Relaxed structures: HfS2 on Mo0.75W0.25S2

In the stack, the two sheets are strained by up to about 3% to share a cell.

The stack (Hf13Mo12S58W4), relaxed in r2SCAN+rVV10:
87
Lattice="12.8929 0 0 -6.4465 11.1656 0 0 0 23.3306" pbc="T T F"
S 0.004 1.863 7.019
S 3.219 1.864 7.016
S 6.451 1.864 7.018
S 9.666 1.863 7.017
S 1.612 4.647 7.018
S 8.058 4.648 7.018
S -1.612 4.652 7.015
S 4.835 4.652 7.016
S -3.22 7.446 7.016
S -0.004 7.446 7.014
S 3.228 7.446 7.017
S 6.442 7.446 7.016
S -4.835 10.236 7.016
S -1.611 10.231 7.015
S 1.613 10.235 7.015
S 4.835 10.231 7.018
Mo -1.612 2.798 8.56
W 1.611 2.791 8.56
Mo 4.836 2.798 8.559
W 8.059 2.792 8.56
Mo -3.219 5.581 8.557
Mo -0.007 5.579 8.556
Mo 3.228 5.578 8.559
Mo 6.44 5.58 8.56
Mo -4.836 8.382 8.558
W -1.612 8.375 8.555
Mo 1.612 8.379 8.556
W 4.835 8.374 8.56
Mo -6.441 11.163 8.561
Mo -3.228 11.164 8.557
Mo 0.008 11.162 8.556
Mo 3.219 11.162 8.559
S 0.003 1.864 10.104
S 3.223 1.864 10.101
S 6.453 1.861 10.101
S 9.666 1.862 10.103
S 1.609 4.647 10.1
S -1.617 4.655 10.099
S 4.834 4.652 10.105
S 8.057 4.651 10.102
S -3.22 7.45 10.093
S -0.006 7.444 10.089
S 3.225 7.441 10.099
S 6.443 7.447 10.102
S -4.832 10.238 10.101
S -1.607 10.231 10.091
S 1.613 10.231 10.097
S 4.836 10.229 10.103
S 11.22 0.743 13.429
S 1.795 1.601 13.43
S 5.266 2.463 13.431
S 8.741 3.318 13.43
S -0.677 4.178 13.434
S 2.793 5.037 13.432
S 6.261 5.894 13.43
S -3.161 6.751 13.437
S 0.311 7.615 13.441
S 3.782 8.475 13.432
S 7.25 9.328 13.432
S -2.172 10.189 13.439
S 1.298 11.054 13.435
Hf 0.31 0.17 14.891
Hf 3.781 1.03 14.892
Hf 7.253 1.889 14.892
Hf 10.724 2.747 14.891
Hf 1.302 3.604 14.892
Hf 4.773 4.465 14.892
Hf 8.243 5.323 14.892
Hf -1.178 6.182 14.894
Hf 2.294 7.04 14.893
Hf 5.764 7.9 14.892
Hf -3.658 8.759 14.893
Hf -0.185 9.618 14.894
Hf 3.286 10.477 14.892
S 5.764 0.457 16.353
S 9.237 1.316 16.352
S -0.186 2.172 16.353
S 3.285 3.033 16.352
S 6.756 3.892 16.354
S -2.665 4.75 16.354
S 0.807 5.609 16.352
S 4.276 6.469 16.354
S 7.747 7.328 16.352
S -1.673 8.187 16.354
S 1.8 9.046 16.353
S 5.268 9.905 16.353
S -4.154 10.764 16.353
